Relaxed surfaces of LiZr2N3 (P3112)

Miller indices refer to the conventional cell with roughly a = 5.6 Å, c = 15.6 Å. A slab's termination, or an adsorbate's site, needn't be the most stable one. Unless it was free, the lattice is the bulk crystal's, which may come from another functional.

A (2-1-14) slab (30 Li, 90 N and 60 Zr atoms), relaxed in r2SCAN:
180
Lattice="9.6843 0 0 0 19.2059 0 0 0 24.2926" pbc="T T F"
N 2.797 3.636 7.527
N 5.809 3.634 7.535
N 2.579 10.028 7.534
N 9.254 10.037 7.539
N 2.812 16.421 7.532
N 5.81 16.436 7.534
N 9.141 0.7 7.65
Zr 1.081 2.148 7.619
Zr 7.513 2.163 7.635
Zr 7.616 8.606 7.642
Zr 7.452 15.012 7.637
N 2.757 0.554 7.705
N 5.85 0.564 7.709
N 9.151 3.577 7.743
Li 1.138 5.198 7.742
Zr 4.335 5.208 7.698
Li 7.515 5.278 7.698
N 5.801 6.941 7.663
N 2.76 6.962 7.709
N 9.124 7.121 7.721
Zr 1.101 8.48 7.709
Zr 4.297 8.575 7.672
Zr 1.066 11.59 7.711
Li 7.547 11.724 7.707
N 9.272 13.332 7.675
N 2.628 13.355 7.713
N 5.949 13.51 7.72
Zr 4.284 14.854 7.698
Zr 1.078 14.978 7.676
N 9.157 16.361 7.737
Zr 4.283 17.955 7.727
Li 1.051 18.084 7.687
Li 7.54 18.107 7.681
Zr 4.294 2.127 7.753
N 5.908 9.973 7.759
Li 4.265 11.624 7.758
Zr 9.141 0.469 9.749
N 1.026 2.04 9.706
N 7.575 2.041 9.716
N 7.475 8.447 9.729
N 7.591 14.855 9.726
Zr 5.977 0.445 9.837
Zr 2.618 0.454 9.85
Zr 9.165 3.712 9.834
N 4.323 5.395 9.795
Zr 9.121 6.895 9.805
N 4.381 8.46 9.765
Zr 5.909 10.106 9.845
N 1.065 11.788 9.806
Zr 5.944 13.311 9.82
Zr 9.113 13.255 9.841
N 1.002 14.863 9.766
N 4.298 18.146 9.804
N 4.294 1.97 9.899
Li 5.931 3.64 9.895
Li 2.648 3.652 9.856
Zr 2.685 6.86 9.865
Zr 5.955 6.861 9.85
N 1.105 8.356 9.865
Li 2.734 10.052 9.881
Li 9.159 10.068 9.898
Zr 2.709 13.266 9.871
N 4.28 14.755 9.854
Li 2.703 16.444 9.88
Li 5.881 16.477 9.858
Zr 9.141 16.488 9.867
N 1.004 5.295 9.974
N 7.617 5.343 9.969
N 4.378 11.707 9.985
N 7.46 11.758 9.979
N 0.994 18.155 9.964
N 7.596 18.153 9.964
N 2.77 0.4 12.023
N 5.821 0.411 12.029
N 2.623 6.798 12.028
N 2.769 13.211 12.039
Li 7.534 2.044 12.131
Zr 4.329 2.077 12.085
Zr 7.527 5.246 12.143
Zr 4.3 5.28 12.139
N 5.923 6.722 12.109
N 9.252 6.852 12.102
Zr 1.026 8.463 12.146
Li 4.303 8.463 12.146
Li 7.607 8.463 12.146
Zr 1.081 11.677 12.142
Zr 7.527 11.681 12.15
N 9.155 13.136 12.127
N 5.827 13.253 12.104
Li 1.036 14.892 12.084
N 9.136 16.574 12.09
Zr 1.067 18.066 12.146
Zr 4.291 18.066 12.146
Zr 7.532 18.066 12.146
N 9.136 0.353 12.203
Li 1.036 2.034 12.209
N 5.827 3.673 12.188
N 9.155 3.791 12.165
Zr 1.081 5.249 12.15
N 9.252 10.075 12.191
N 5.923 10.205 12.184
Zr 4.3 11.647 12.153
Zr 4.329 14.849 12.208
Li 7.534 14.882 12.162
N 2.769 3.716 12.254
N 2.623 10.129 12.265
N 2.77 16.526 12.269
N 5.821 16.516 12.264
N 4.378 5.22 14.307
N 7.46 5.169 14.314
N 1.004 11.632 14.318
N 7.617 11.584 14.324
N 0.994 17.977 14.329
N 7.596 17.979 14.329
Li 5.881 0.45 14.435
Zr 9.141 0.439 14.426
Li 2.703 0.482 14.413
N 4.28 2.172 14.438
Zr 2.709 3.661 14.422
Zr 5.909 6.82 14.447
Li 2.734 6.875 14.412
Li 9.159 6.859 14.394
N 1.105 8.57 14.428
Zr 2.685 10.066 14.428
Zr 5.955 10.066 14.442
Li 2.648 13.274 14.436
Li 5.931 13.287 14.397
N 4.294 14.956 14.394
Zr 2.618 16.473 14.443
N 1.002 2.064 14.527
Zr 5.944 3.616 14.472
Zr 9.113 3.672 14.452
N 1.065 5.139 14.487
N 4.381 8.467 14.528
Zr 9.121 10.032 14.488
N 4.323 11.531 14.497
Zr 9.165 13.214 14.459
Zr 5.977 16.482 14.456
Zr 9.141 16.457 14.543
N 4.298 17.987 14.489
N 7.591 2.072 14.567
N 7.475 8.48 14.564
N 1.026 14.887 14.587
N 7.575 14.886 14.577
Li 4.265 5.303 16.534
N 5.908 6.954 16.533
N 9.151 13.35 16.55
Zr 4.294 14.8 16.54
N 9.157 0.565 16.555
Zr 1.078 1.949 16.617
Zr 4.284 2.072 16.594
N 5.949 3.416 16.572
N 2.628 3.572 16.58
N 9.272 3.594 16.617
Li 7.547 5.203 16.585
Zr 1.066 5.336 16.582
Zr 1.101 8.447 16.584
Zr 4.297 8.352 16.621
N 9.124 9.806 16.572
N 2.76 9.964 16.583
N 5.801 9.985 16.63
Li 7.515 11.649 16.595
Li 1.138 11.729 16.55
Zr 4.335 11.719 16.595
N 9.141 16.226 16.643
N 2.757 16.372 16.588
N 5.85 16.362 16.583
Li 1.051 18.049 16.605
Li 7.54 18.025 16.611
Zr 4.283 18.177 16.565
Zr 7.452 1.915 16.656
Zr 7.616 8.321 16.65
Zr 1.081 14.779 16.673
Zr 7.513 14.764 16.658
N 2.812 0.505 16.761
N 5.81 0.491 16.758
N 2.579 6.899 16.759
N 9.254 6.889 16.753
N 2.797 13.291 16.766
N 5.809 13.293 16.758

A (2-1-13) slab (30 Li, 90 N and 60 Zr atoms), relaxed in r2SCAN with the first 68 atoms held:
180
Lattice="9.6843 0 0 4.8422 17.7245 0 0 0 27.3942" pbc="T T F"
N 9.235 8.14 11.436
N 2.612 8.187 11.455
Li 4.301 6.525 11.57
Li 7.578 6.525 11.57
Zr 10.717 6.525 11.57
N 2.612 4.863 11.684
N 9.235 4.91 11.703
N 5.919 4.802 11.811
Zr 1.089 3.339 12
Zr 7.533 3.35 11.981
Zr 4.285 3.366 11.951
N 9.147 1.902 12.158
N 2.773 1.83 12.276
N 5.83 1.79 12.259
Li 1.053 0.157 12.426
Zr 4.326 0.194 12.358
Li 7.534 0.177 12.388
N 7.61 16.238 12.504
N 10.677 16.246 12.506
N 13.988 16.213 12.658
Zr 5.956 14.726 12.801
Zr 9.144 14.726 12.801
Zr 12.348 14.726 12.801
N 4.303 13.239 12.944
N 7.61 13.213 13.098
N 10.677 13.206 13.096
Zr 9.168 11.534 13.244
Li 5.895 11.57 13.176
Li 12.376 11.55 13.214
N 7.615 9.897 13.326
N 10.672 9.937 13.343
N 4.305 9.825 13.444
Zr 2.691 8.377 13.62
Zr 5.932 8.388 13.601
Zr 9.128 8.361 13.65
N 10.761 6.925 13.791
N 4.393 6.817 13.899
N 7.454 6.865 13.918
Li 2.736 5.202 14.032
Zr 5.875 5.202 14.032
Li 9.143 5.202 14.032
N 7.454 3.54 14.147
N 4.393 3.587 14.166
N 1.077 3.48 14.274
Zr 2.691 2.027 14.444
Zr 9.128 2.043 14.414
Zr 5.932 2.017 14.463
N 4.305 0.579 14.621
N 0.988 0.468 14.722
N 7.615 0.507 14.739
Zr 14.01 16.595 14.82
Li 7.534 16.579 14.851
Li 10.737 16.559 14.889
N 5.835 14.923 14.968
N 12.452 14.916 14.967
N 9.145 14.89 15.121
Zr 4.302 13.403 15.264
Zr 7.505 13.403 15.264
Zr 10.798 13.403 15.264
N 9.145 11.916 15.407
Li 10.737 10.247 15.639
N 5.835 11.883 15.559
N 12.452 11.89 15.561
Zr 4.326 10.211 15.707
Li 7.534 10.227 15.677
N 2.773 8.574 15.789
N 5.83 8.614 15.806
N 9.147 8.502 15.907
N 2.659 0.901 7.535
Li 1.207 2.292 7.631
N 9.171 0.976 7.752
Zr 12.564 17.142 7.876
Zr 5.963 17.318 7.906
Zr 8.985 17.346 8.031
N 13.968 15.802 8.138
N 10.697 15.982 8.088
N 7.646 15.816 8.191
N 7.665 12.516 8.443
N 10.661 12.518 8.442
Zr 9.132 14.005 8.436
Li 5.797 14.135 8.444
Li 12.527 14.107 8.428
Zr 12.316 11.095 8.738
N 4.314 12.483 8.658
Zr 9.14 10.952 8.804
Zr 5.921 11.102 8.785
N 4.425 9.472 8.973
N 7.463 9.493 9.003
N 10.79 9.636 8.982
Zr 5.889 7.785 9.233
Li 2.706 7.866 9.239
N 4.4 6.196 9.292
N 7.423 6.184 9.259
Li 9.142 7.833 9.269
N 10.75 6.145 9.477
N 0.965 3.158 9.634
Zr 2.761 4.784 9.582
Zr 9.105 4.852 9.573
Zr 5.908 4.692 9.653
Li 2.77 1.606 9.8
Zr 9.109 1.62 9.758
N 7.59 3.182 9.813
N 4.296 3.313 9.812
N 12.434 17.54 9.922
N 5.878 17.524 9.998
N 9.136 17.552 10.133
Li 5.879 1.595 10.155
Zr 10.819 16.03 10.288
N 9.172 14.526 10.448
Zr 7.457 16.022 10.369
Zr 13.996 16.083 10.4
N 5.843 14.545 10.634
N 12.445 14.54 10.624
Li 10.74 12.866 10.744
N 12.442 11.227 10.819
Li 7.546 12.812 10.785
Zr 4.294 12.886 10.77
N 9.119 11.144 10.943
N 5.85 11.251 10.858
Zr 10.786 9.688 11.12
Zr 4.266 9.68 11.181
Zr 7.558 9.675 11.167
N 5.905 8.211 11.277
Zr 7.518 7.053 16.093
Zr 10.804 7.072 16.118
Zr 4.281 7.066 16.16
N 5.936 5.581 16.261
N 2.63 5.534 16.422
N 9.212 5.505 16.381
Zr 1.06 3.86 16.524
Li 4.288 3.882 16.478
Li 7.589 3.897 16.478
N 2.637 2.245 16.578
N 9.219 2.293 16.581
N 5.906 2.203 16.736
Zr 4.29 0.683 16.911
Zr 7.539 0.705 16.908
Zr 1.106 0.733 16.952
N 13.979 17.02 17.096
N 7.595 16.941 17.227
N 10.724 16.877 17.219
Li 12.376 15.222 17.298
Li 5.964 15.378 17.278
N 10.664 13.528 17.386
N 7.65 13.583 17.444
Zr 9.157 15.139 17.404
Zr 9.122 11.947 17.562
N 4.18 13.591 17.581
Zr 12.314 11.946 17.651
N 4.22 10.578 17.758
N 10.654 10.537 17.929
Li 2.692 8.946 18.033
Li 5.955 8.923 17.976
Zr 9.144 8.937 18.018
N 7.658 10.499 17.951
Zr 5.914 11.972 18.009
N 7.607 7.265 18.215
N 4.288 7.107 18.255
N 10.64 7.285 18.254
Zr 5.923 5.72 18.436
Zr 2.77 5.641 18.514
Zr 9.121 5.635 18.482
N 10.749 4.286 18.584
Li 2.698 2.554 18.827
Zr 5.898 2.624 18.804
Li 9.115 2.655 18.775
N 4.404 4.241 18.774
N 7.43 4.262 18.803
N 7.458 1.004 19.019
N 1.128 0.893 19.058
N 4.431 0.984 19.051
Zr 10.8 16.977 19.318
Zr 7.503 17.13 19.312
Zr 13.977 17.304 19.293
N 9.105 15.733 19.418
N 5.851 15.758 19.479
Li 7.263 14.169 19.59
Zr 4.454 14.265 19.552
N 12.559 15.832 19.744
N 5.768 12.767 19.825
